Relaxed structures from a DFT study of P on Hf's site in HfO2 (P21/c)

They can include metastable forms and reference structures, such as a clean host or a free molecule. Learned potentials proposed many of the starting structures, and made any amorphous part.

A periodic cell (Hf47O96P, net moment 1 μB), relaxed in HSE06:
144
Lattice="-4.2489 10.3633 -5.2169 4.2489 10.3633 5.2169 11.0918 -5.1816 -5.2374" pbc="T T T"
Hf 7.686 5.461 -8.937
O 6.213 6.448 -7.847
O 6.636 3.809 -7.734
O 6.738 9.159 -7.593
O 8.54 6.111 -7.068
O 8.515 11.278 -7.05
O 8.492 0.85 -7.027
O 3.353 6.05 -7.038
Hf 5.122 5.012 -6.765
Hf 5.155 10.138 -6.714
Hf 7.272 7.561 -6.362
Hf 7.314 2.369 -6.326
Hf 2.197 7.571 -6.306
O 3.916 3.457 -6.049
O 9.006 3.473 -6.029
O -1.214 8.642 -6.017
O 3.917 8.654 -6.04
O 9.026 8.653 -6.04
O 8.963 -1.692 -5.867
O 10.924 -4.004 -5.399
O 10.828 1.309 -5.352
O 10.858 6.443 -5.355
O 0.638 11.612 -5.352
O 5.726 1.257 -5.34
O 0.626 6.44 -5.336
O 5.713 6.447 -5.302
O 5.752 11.603 -5.342
O 10.849 11.616 -5.339
O 6.228 3.931 -5.121
O 1.097 9.105 -5.112
O 6.202 9.102 -5.068
O 8.044 6.886 -4.452
O 2.955 12.044 -4.461
P 9.132 -2.185 -4.374
O 8.055 1.677 -4.441
O 2.928 6.918 -4.427
O -2.158 12.091 -4.422
O 8.042 12.092 -4.416
Hf 4.64 2.836 -4.161
Hf 9.77 2.801 -4.151
Hf 9.738 7.985 -4.198
Hf -0.477 8.005 -4.131
Hf 4.652 7.985 -4.125
Hf -0.46 13.171 -4.144
Hf 4.642 13.155 -4.146
Hf 9.776 13.168 -4.142
Hf 11.95 0.153 -3.721
Hf 6.798 0.255 -3.724
Hf 1.768 5.4 -3.714
Hf 6.867 5.403 -3.705
Hf 11.993 5.39 -3.725
Hf 1.761 10.571 -3.698
Hf 6.872 10.579 -3.696
Hf 11.998 10.565 -3.704
Hf 6.847 15.698 -3.658
O 8.607 -1.008 -3.501
O 8.598 14.722 -3.457
O 3.488 4.337 -3.436
O 8.575 4.29 -3.413
O -1.66 9.485 -3.412
O 3.476 9.488 -3.402
O 8.586 9.492 -3.424
O 3.478 14.654 -3.411
O 10.387 6.499 -2.754
O 5.3 1.337 -2.75
O 10.4 1.335 -2.742
O 0.184 6.503 -2.717
O 5.313 6.523 -2.709
O 0.212 11.697 -2.735
O 5.312 11.715 -2.727
O 10.428 11.665 -2.734
O 5.302 16.886 -2.737
O 0.687 3.85 -2.555
O 5.789 -1.324 -2.516
O 5.782 3.839 -2.508
O 10.901 3.85 -2.508
O 0.673 9.022 -2.502
O 5.787 9.036 -2.48
O 10.884 9.003 -2.524
O 0.68 14.215 -2.501
O 5.806 14.235 -2.519
O 7.641 0.837 -1.892
O 2.504 0.881 -1.823
O 2.504 6.061 -1.823
O 7.624 6.05 -1.812
O 12.719 6.103 -1.803
O 7.611 11.222 -1.804
O 2.522 11.258 -1.825
O 2.509 16.425 -1.82
Hf 4.19 -0.212 -1.524
Hf 9.314 4.928 -1.545
Hf -0.803 5.018 -1.537
Hf 4.217 4.957 -1.522
Hf -0.911 10.154 -1.544
Hf 4.222 10.15 -1.519
Hf 9.319 10.151 -1.546
Hf -0.901 15.334 -1.53
Hf 4.208 15.342 -1.524
Hf 11.426 7.521 -1.202
Hf 6.447 2.348 -1.115
Hf 11.578 2.37 -1.109
Hf 1.34 7.564 -1.069
Hf 6.433 7.552 -1.083
Hf 1.324 12.74 -1.09
Hf 6.451 12.747 -1.086
Hf 1.311 17.918 -1.078
Hf 1.283 2.392 -1.048
O 8.156 3.434 -0.821
O 3.066 3.453 -0.817
O 13.26 3.485 -0.802
O 8.177 8.62 -0.817
O 3.042 8.658 -0.79
O 3.027 13.857 -0.78
O 4.873 6.429 -0.106
O 10.047 6.418 -0.121
O 4.879 11.621 -0.119
O 0.318 4.029 -0.016
O 5.38 3.913 0.101
O 10.449 3.912 0.108
O 0.237 9.119 0.117
O 5.354 9.099 0.123
O 10.476 9.102 0.089
O 0.247 14.288 0.115
O 5.358 14.291 0.082
O 0.241 19.431 0.128
O 2.062 6.893 0.8
O 7.199 6.884 0.791
O 12.302 7.054 0.832
O 2.078 12.063 0.789
O 7.184 12.09 0.79
O 2.094 17.217 0.796
Hf 3.77 7.983 1.097
Hf 8.887 7.993 1.085
Hf 3.792 13.165 1.08
Hf 6.003 5.388 1.52
Hf 5.998 10.591 1.528
O 2.622 4.315 1.8
O 2.601 9.494 1.815
O 7.724 9.491 1.794
O 2.567 14.585 1.908
O 4.452 6.52 2.499
O 4.43 11.704 2.479
O 4.917 9.034 2.731
Hf 3.372 10.154 3.715

A periodic cell (Hf47O96P, charge +1), relaxed in HSE06:
144
Lattice="-4.2489 10.3633 -5.2169 4.2489 10.3633 5.2169 11.0918 -5.1816 -5.2374" pbc="T T T"
O 7.398 4.566 -9.751
O 5.961 6.657 -7.815
O 6.694 9.088 -7.735
O 6.448 3.68 -7.565
O 8.342 5.853 -7.444
O 8.497 0.915 -7.072
O 3.304 6.033 -7.016
O 8.526 11.277 -7.024
Hf 5.085 4.99 -6.751
Hf 5.096 10.153 -6.766
Hf 7.203 7.556 -6.365
Hf 7.284 2.357 -6.288
Hf 2.215 7.569 -6.323
O 9.019 3.504 -6.058
O 9.019 8.575 -6.118
O 8.946 -1.626 -6.021
O 3.877 3.489 -5.977
O -1.17 8.632 -6.025
O 3.916 8.653 -6.01
O 10.695 -3.677 -5.573
O 10.853 6.423 -5.38
O 5.808 11.626 -5.357
O 5.737 1.241 -5.336
O 10.855 1.272 -5.35
O 0.626 6.442 -5.342
O 5.723 6.43 -5.275
O 0.622 11.625 -5.323
O 10.909 11.725 -5.335
O 1.129 9.109 -5.105
O 6.236 9.068 -5.137
O 6.216 3.916 -5.043
O 8.113 6.752 -4.616
O 8.07 1.712 -4.412
O 2.925 6.897 -4.407
O -2.222 11.852 -4.435
O 2.95 12.069 -4.426
O 8.081 12.114 -4.389
Hf -0.373 7.906 -4.18
Hf 9.73 7.968 -4.195
Hf 4.671 13.168 -4.152
Hf 9.782 -2.413 -4.143
Hf 4.655 2.801 -4.133
Hf 9.77 2.798 -4.133
Hf 4.643 7.972 -4.124
Hf -0.419 13.188 -4.118
Hf 9.753 13.2 -4.019
Hf 6.889 0.201 -3.702
Hf 11.978 0.215 -3.713
Hf 1.781 5.373 -3.695
Hf 6.871 5.384 -3.697
Hf 11.975 5.413 -3.718
P -2.678 10.553 -3.716
Hf 1.771 10.582 -3.704
Hf 6.871 10.576 -3.712
Hf 11.981 10.593 -3.711
Hf 6.867 15.785 -3.71
O -1.449 9.625 -3.518
O 8.602 -0.87 -3.407
O 3.452 4.259 -3.358
O 8.6 4.284 -3.402
O 8.547 9.428 -3.444
O 3.461 9.481 -3.401
O 3.482 14.659 -3.421
O 8.54 14.687 -3.4
O 10.394 6.515 -2.774
O 5.305 11.68 -2.754
O 5.321 1.325 -2.722
O 10.454 1.364 -2.724
O 0.224 6.498 -2.732
O 5.293 6.501 -2.702
O 10.404 11.61 -2.747
O 0.169 11.697 -2.716
O 5.279 16.882 -2.738
O 5.795 -1.331 -2.509
O 0.652 3.839 -2.515
O 5.779 3.844 -2.464
O 10.948 3.863 -2.495
O 0.654 9.009 -2.471
O 5.778 9.028 -2.5
O 10.887 9.023 -2.537
O 0.679 14.21 -2.51
O 5.784 14.192 -2.519
O 7.642 6.094 -1.853
O 12.689 6.086 -1.858
O 2.508 0.896 -1.824
O 7.635 0.878 -1.814
O 2.505 6.027 -1.793
O 2.485 11.23 -1.811
O 7.629 11.237 -1.848
O 2.526 16.402 -1.823
Hf 4.262 15.311 -1.553
Hf 4.224 -0.204 -1.538
Hf 4.209 4.938 -1.498
Hf -0.918 4.969 -1.514
Hf 9.346 4.973 -1.542
Hf -0.811 10.111 -1.468
Hf 4.216 10.147 -1.522
Hf 9.332 10.131 -1.546
Hf -0.899 15.333 -1.522
Hf 1.264 2.388 -1.149
Hf 6.458 2.365 -1.097
Hf 11.626 2.416 -1.072
Hf 1.355 7.529 -1.073
Hf 6.428 7.548 -1.088
Hf 11.534 7.597 -1.102
Hf 1.336 12.75 -1.097
Hf 6.462 12.731 -1.102
Hf 1.413 17.864 -1.122
O 8.158 3.477 -0.802
O 3.047 8.642 -0.782
O 8.128 8.659 -0.8
O 3.039 13.838 -0.825
O 3.006 3.435 -0.719
O 13.469 3.529 -0.707
O 4.879 11.624 -0.15
O 4.871 6.419 -0.104
O 9.971 6.45 -0.14
O 5.347 3.903 0.131
O 10.492 3.931 0.092
O 0.263 3.954 0.11
O 0.25 9.107 0.119
O 10.45 9.108 0.094
O 0.199 14.317 0.095
O 5.353 14.294 0.094
O 5.34 9.093 0.155
O 2.083 6.903 0.818
O 7.185 6.887 0.787
O 12.276 6.915 0.774
O 7.197 12.046 0.773
O 2.053 12.105 0.787
O 2.088 17.325 0.816
Hf 3.778 8 1.127
Hf 8.896 7.988 1.07
Hf 3.78 13.185 1.05
Hf 6.019 5.39 1.5
Hf 6.026 10.58 1.512
O 2.604 4.277 1.823
O 2.618 9.527 1.82
O 7.715 9.469 1.823
O 2.609 14.687 1.792
O 4.464 11.699 2.415
O 4.467 6.502 2.492
O 4.899 9.046 2.871
Hf 3.327 10.293 3.682

A periodic cell (Hf47O96P, net moment 1 μB), relaxed in HSE06:
144
Lattice="-4.2489 10.3633 -5.2169 4.2489 10.3633 5.2169 11.0918 -5.1816 -5.2374" pbc="T T T"
O 7.364 4.734 -9.641
O 5.98 6.659 -7.813
O 6.694 9.087 -7.737
O 6.47 3.67 -7.569
O 8.406 5.928 -7.381
O 8.5 0.896 -7.07
O 3.309 6.026 -7.018
O 8.523 11.265 -7.047
Hf 5.097 4.972 -6.778
Hf 5.096 10.153 -6.768
Hf 7.202 7.559 -6.355
Hf 7.287 2.344 -6.303
Hf 2.212 7.559 -6.324
O 9.026 3.499 -6.064
O 9.014 8.575 -6.099
O 8.944 -1.624 -6.02
O 3.879 3.489 -5.984
O -1.206 8.631 -6.024
O 3.914 8.647 -6.017
O 10.688 -3.655 -5.602
O 10.854 1.271 -5.356
O 10.857 6.403 -5.364
O 5.736 1.241 -5.339
O 5.721 6.425 -5.279
O 0.609 6.45 -5.337
O 0.619 11.623 -5.324
O 5.782 11.622 -5.35
O 10.867 11.553 -5.339
O 1.109 9.106 -5.108
O 6.234 9.073 -5.138
O 6.219 3.912 -5.049
O 8.105 6.755 -4.597
O 8.067 1.708 -4.414
O 2.922 6.897 -4.412
O -2.195 11.933 -4.398
O 2.938 12.074 -4.42
O 8.109 12.083 -4.427
Hf -0.417 7.913 -4.186
Hf 9.736 7.953 -4.183
Hf 9.789 -2.415 -4.147
Hf 4.655 2.804 -4.138
Hf 9.769 2.795 -4.133
Hf 4.648 7.972 -4.13
Hf -0.404 13.202 -4.12
Hf 4.666 13.168 -4.149
Hf 9.855 13.215 -4.105
Hf 6.887 0.199 -3.703
Hf 11.982 0.217 -3.715
Hf 1.774 5.377 -3.7
Hf 6.866 5.379 -3.7
Hf 11.988 5.4 -3.699
P -2.657 10.645 -3.659
Hf 1.767 10.577 -3.705
Hf 6.897 10.595 -3.726
Hf 11.973 10.562 -3.719
Hf 6.886 15.764 -3.709
O -1.444 9.68 -3.51
O 8.6 -0.872 -3.409
O 3.456 4.269 -3.368
O 8.59 4.28 -3.405
O 8.553 9.418 -3.437
O 3.463 9.48 -3.415
O 3.48 14.672 -3.426
O 8.575 14.697 -3.428
O 10.398 6.506 -2.764
O 10.422 11.606 -2.752
O 5.312 11.681 -2.756
O 5.317 1.324 -2.723
O 10.441 1.353 -2.733
O 0.214 6.5 -2.738
O 5.294 6.5 -2.705
O 0.186 11.706 -2.709
O 5.28 16.88 -2.733
O 5.794 -1.336 -2.506
O 0.661 3.84 -2.517
O 5.776 3.842 -2.467
O 10.926 3.855 -2.505
O 0.652 9.005 -2.477
O 5.78 9.019 -2.508
O 10.89 9.011 -2.533
O 0.68 14.212 -2.506
O 5.779 14.193 -2.519
O 12.703 6.08 -1.853
O 7.632 11.238 -1.85
O 2.506 0.891 -1.813
O 7.628 0.873 -1.811
O 2.503 6.028 -1.801
O 7.638 6.086 -1.847
O 2.489 11.211 -1.812
O 2.482 16.37 -1.778
Hf 9.338 10.135 -1.553
Hf 4.234 15.324 -1.552
Hf 4.213 -0.215 -1.534
Hf 4.213 4.943 -1.501
Hf -0.916 4.966 -1.518
Hf 9.344 4.964 -1.54
Hf -0.796 10.108 -1.455
Hf 4.226 10.145 -1.535
Hf -0.903 15.304 -1.515
Hf 1.268 2.391 -1.151
Hf 6.451 2.363 -1.097
Hf 11.625 2.402 -1.067
Hf 1.351 7.527 -1.081
Hf 6.434 7.55 -1.09
Hf 11.547 7.581 -1.098
Hf 1.339 12.739 -1.091
Hf 6.463 12.737 -1.108
Hf 1.314 17.908 -1.093
O 8.152 3.469 -0.806
O 3.05 8.64 -0.796
O 8.135 8.656 -0.802
O 3.055 13.806 -0.836
O 3.021 3.441 -0.734
O 13.321 3.564 -0.743
O 4.888 11.62 -0.158
O 4.873 6.426 -0.105
O 9.976 6.443 -0.137
O 5.358 3.918 0.131
O 10.471 3.926 0.096
O 0.265 3.957 0.106
O 0.262 9.094 0.123
O 5.346 9.098 0.135
O 10.452 9.109 0.095
O 0.222 14.236 0.105
O 5.352 14.299 0.093
O 2.085 6.901 0.803
O 7.182 6.899 0.799
O 12.277 6.92 0.78
O 2.07 12.081 0.785
O 7.196 12.056 0.774
O 2.031 17.355 0.847
Hf 3.788 13.172 1.048
Hf 3.782 7.999 1.109
Hf 8.904 7.985 1.071
Hf 6.018 5.408 1.528
Hf 6.026 10.578 1.506
O 2.606 4.277 1.806
O 2.625 9.511 1.829
O 7.726 9.479 1.817
O 2.621 14.68 1.781
O 4.474 11.698 2.408
O 4.446 6.525 2.494
O 4.925 9.067 2.818
Hf 3.353 10.246 3.705

A periodic cell (Hf47O96P, charge +1), relaxed in HSE06:
144
Lattice="-4.2489 10.3633 -5.2169 4.2489 10.3633 5.2169 11.0918 -5.1816 -5.2374" pbc="T T T"
Hf 7.713 5.465 -8.797
O 6.646 3.812 -7.732
O 6.241 6.434 -7.734
O 6.888 9.18 -7.513
O 8.549 11.31 -7.058
O 8.478 0.855 -7.038
O 3.352 6.056 -7.05
O 8.587 6.122 -7.019
Hf 5.104 5.011 -6.733
Hf 5.215 10.075 -6.741
Hf 7.307 2.368 -6.323
Hf 2.205 7.574 -6.315
Hf 7.293 7.565 -6.299
O 3.933 8.642 -6.053
O 8.971 -1.773 -6.039
O 3.904 3.446 -6.035
O 8.997 3.477 -6.017
O -1.221 8.667 -6.011
O 9.061 8.653 -6.027
O 10.82 1.337 -5.369
O 10.873 6.454 -5.351
O 0.632 11.616 -5.366
O 5.757 11.567 -5.35
O 10.857 11.7 -5.355
O 5.725 1.245 -5.336
O 0.618 6.449 -5.341
O 5.704 6.429 -5.249
O 6.225 3.914 -5.115
O 1.097 9.112 -5.122
O 10.475 -3.441 -5.038
O 6.202 9.081 -5.049
P 9.281 -2.485 -4.667
O 8.08 1.614 -4.461
O 2.963 12.017 -4.486
O -2.251 12.086 -4.459
O 2.923 6.923 -4.435
O 8.051 6.893 -4.412
O 8.038 12.11 -4.402
Hf 4.633 2.829 -4.156
Hf 9.767 2.783 -4.153
Hf 9.745 8.008 -4.196
Hf 9.76 13.208 -4.152
Hf -0.469 8.014 -4.133
Hf 4.647 7.978 -4.114
Hf 4.641 13.143 -4.143
Hf -0.46 13.157 -4.145
Hf 6.794 0.229 -3.749
Hf 11.962 0.156 -3.721
Hf 1.77 5.406 -3.724
Hf 6.863 5.395 -3.691
Hf 11.96 5.397 -3.74
Hf 1.766 10.564 -3.698
Hf 6.864 10.583 -3.688
Hf 11.99 10.601 -3.719
Hf 6.839 15.695 -3.671
O 9.055 -1.384 -3.635
O 3.494 4.342 -3.439
O 8.56 4.268 -3.413
O -1.664 9.487 -3.376
O 3.468 9.48 -3.385
O 8.578 9.507 -3.43
O 3.476 14.644 -3.415
O 8.592 14.722 -3.431
O 5.33 1.312 -2.768
O 10.358 6.49 -2.768
O 10.407 1.306 -2.749
O 0.187 6.511 -2.727
O 5.305 6.521 -2.687
O 0.203 11.693 -2.747
O 5.297 11.712 -2.708
O 10.411 11.686 -2.741
O 5.3 16.879 -2.74
O 0.688 3.859 -2.58
O 5.8 -1.332 -2.536
O 5.78 3.818 -2.503
O 10.89 3.832 -2.516
O 0.68 9.02 -2.504
O 5.783 9.038 -2.47
O 10.873 9.017 -2.548
O 0.686 14.205 -2.512
O 5.801 14.226 -2.517
O 7.686 0.759 -1.955
O 2.501 0.9 -1.809
O 7.603 6.024 -1.793
O 2.511 6.059 -1.829
O 12.67 6.082 -1.835
O 7.597 11.22 -1.793
O 2.516 11.263 -1.823
O 2.505 16.433 -1.814
Hf -0.822 5.046 -1.557
Hf 9.309 10.164 -1.558
Hf 4.189 -0.207 -1.531
Hf 9.299 4.91 -1.546
Hf 4.235 4.968 -1.531
Hf -0.878 10.138 -1.517
Hf 4.22 10.151 -1.505
Hf -0.892 15.349 -1.537
Hf 4.217 15.341 -1.525
Hf 11.362 7.52 -1.227
Hf 6.471 2.309 -1.134
Hf 11.561 2.352 -1.111
Hf 1.348 7.554 -1.072
Hf 6.437 7.557 -1.078
Hf 6.437 12.746 -1.068
Hf 1.33 12.751 -1.092
Hf 1.334 17.928 -1.104
Hf 1.312 2.491 -1.05
O 3.064 3.446 -0.838
O 8.16 3.398 -0.831
O 13.236 3.486 -0.803
O 8.19 8.613 -0.824
O 3.037 8.668 -0.773
O 3.038 13.849 -0.781
O 0.379 4.11 -0.072
O 4.873 6.425 -0.103
O 9.993 6.409 -0.129
O 4.856 11.619 -0.059
O 5.366 3.893 0.096
O 10.439 3.899 0.106
O 0.237 9.12 0.115
O 5.357 9.1 0.133
O 10.496 9.083 0.08
O 0.26 14.334 0.104
O 5.356 14.296 0.078
O 0.164 19.722 0.102
O 12.304 6.932 0.694
O 2.07 6.887 0.794
O 7.186 6.892 0.803
O 2.076 12.071 0.807
O 7.171 12.088 0.811
O 2.064 17.287 0.798
Hf 3.781 7.966 1.09
Hf 8.882 7.981 1.081
Hf 3.778 13.18 1.089
Hf 6.002 5.373 1.511
Hf 5.991 10.592 1.567
O 2.642 4.308 1.793
O 2.582 9.478 1.837
O 7.713 9.492 1.797
O 2.591 14.661 1.842
O 4.466 6.513 2.49
O 4.392 11.72 2.634
O 4.885 9.033 2.731
Hf 3.274 10.149 3.654

A periodic cell (Hf47O96P, charge -1), relaxed in HSE06:
144
Lattice="-4.2489 10.3633 -5.2169 4.2489 10.3633 5.2169 11.0918 -5.1816 -5.2374" pbc="T T T"
Hf 7.706 5.45 -8.935
O 6.269 6.379 -7.787
O 6.637 3.785 -7.736
O 6.756 9.171 -7.574
O 8.592 6.139 -7.078
O 8.523 11.284 -7.055
O 8.493 0.873 -7.042
O 3.356 6.048 -7.034
Hf 5.123 5.005 -6.759
Hf 5.133 10.127 -6.744
Hf 7.281 7.556 -6.358
Hf 7.312 2.367 -6.329
Hf 2.194 7.569 -6.312
O 3.916 3.444 -6.055
O 9.003 3.487 -6.027
O -1.215 8.643 -6.014
O 3.906 8.652 -6.032
O 9.032 8.656 -6.03
O 8.928 -1.643 -5.846
O 10.807 1.309 -5.353
O 10.866 6.441 -5.351
O 5.747 11.606 -5.354
O 5.724 1.269 -5.35
O 0.625 6.437 -5.34
O 5.705 6.451 -5.289
O 0.644 11.609 -5.349
O 10.85 11.605 -5.339
O 6.223 3.939 -5.121
O 1.097 9.102 -5.11
O 6.191 9.098 -5.07
O 8.049 6.882 -4.455
O 2.955 12.057 -4.452
O 8.043 1.701 -4.436
O 2.92 6.917 -4.425
O -2.142 12.089 -4.423
O 8.036 12.088 -4.42
P 9.21 -2.21 -4.292
Hf 4.641 2.826 -4.163
Hf 9.767 2.804 -4.152
Hf 9.745 7.985 -4.184
Hf 4.654 13.165 -4.154
Hf -0.471 7.995 -4.13
Hf 4.647 7.982 -4.127
Hf -0.455 13.17 -4.143
Hf 9.771 13.165 -4.14
Hf 11.947 0.144 -3.727
Hf 6.812 0.247 -3.725
Hf 1.76 5.395 -3.713
Hf 6.864 5.405 -3.704
Hf 11.992 5.395 -3.717
Hf 1.765 10.574 -3.703
Hf 6.863 10.575 -3.707
Hf 11.995 10.564 -3.701
Hf 6.868 15.745 -3.684
O 8.534 -0.961 -3.477
O 8.607 14.734 -3.465
O 3.486 4.333 -3.441
O 8.576 4.302 -3.417
O -1.653 9.473 -3.408
O 3.474 9.491 -3.404
O 8.575 9.483 -3.425
O 3.478 14.656 -3.415
O 10.402 6.505 -2.752
O 5.293 1.339 -2.747
O 10.401 1.339 -2.747
O 0.184 6.496 -2.718
O 5.305 6.522 -2.706
O 0.224 11.698 -2.736
O 5.306 11.712 -2.737
O 10.416 11.656 -2.74
O 5.3 16.884 -2.74
O 0.68 3.837 -2.575
O 5.773 -1.326 -2.512
O 5.784 3.843 -2.51
O 10.901 3.851 -2.511
O 0.679 9.017 -2.503
O 5.779 9.033 -2.483
O 10.879 9.013 -2.518
O 0.682 14.215 -2.496
O 5.807 14.233 -2.528
O 7.629 0.858 -1.874
O 2.514 0.884 -1.837
O 2.504 6.054 -1.824
O 7.617 6.055 -1.817
O 12.729 6.1 -1.794
O 7.601 11.222 -1.814
O 2.52 11.252 -1.821
O 2.513 16.423 -1.822
Hf 4.194 -0.213 -1.529
Hf 9.321 4.945 -1.547
Hf -0.829 4.979 -1.517
Hf 4.216 4.955 -1.525
Hf 4.217 10.146 -1.52
Hf -0.9 10.152 -1.54
Hf 9.312 10.152 -1.546
Hf -0.904 15.331 -1.528
Hf 4.218 15.338 -1.535
Hf 11.464 7.549 -1.161
Hf 1.293 2.388 -1.053
Hf 6.447 2.355 -1.112
Hf 11.572 2.366 -1.115
Hf 1.327 7.549 -1.072
Hf 6.425 7.552 -1.084
Hf 1.326 12.74 -1.088
Hf 6.448 12.748 -1.1
Hf 1.313 17.914 -1.076
O 3.092 3.434 -0.828
O 8.159 3.447 -0.821
O 13.261 3.478 -0.804
O 3.036 8.648 -0.797
O 8.147 8.631 -0.818
O 3.031 13.855 -0.786
O -0.099 1.126 -0.186
O 0.41 4.067 -0.066
O 4.864 6.427 -0.106
O 10.003 6.431 -0.143
O 4.878 11.621 -0.129
O 5.384 3.919 0.105
O 10.459 3.928 0.101
O 0.241 9.117 0.119
O 5.342 9.099 0.121
O 10.425 9.129 0.081
O 0.253 14.281 0.121
O 5.36 14.291 0.073
O 0.244 19.402 0.136
O 2.056 6.888 0.796
O 7.189 6.886 0.789
O 12.18 7.112 0.834
O 2.083 12.061 0.788
O 7.181 12.088 0.783
O 2.1 17.208 0.789
Hf 3.763 7.978 1.093
Hf 8.886 7.994 1.076
Hf 3.795 13.164 1.076
Hf 6.003 5.39 1.521
Hf 5.998 10.591 1.523
O 2.629 4.315 1.799
O 2.599 9.489 1.811
O 7.715 9.484 1.794
O 2.562 14.579 1.904
O 4.451 6.52 2.499
O 4.431 11.697 2.466
O 4.919 9.029 2.729
Hf 3.375 10.143 3.713
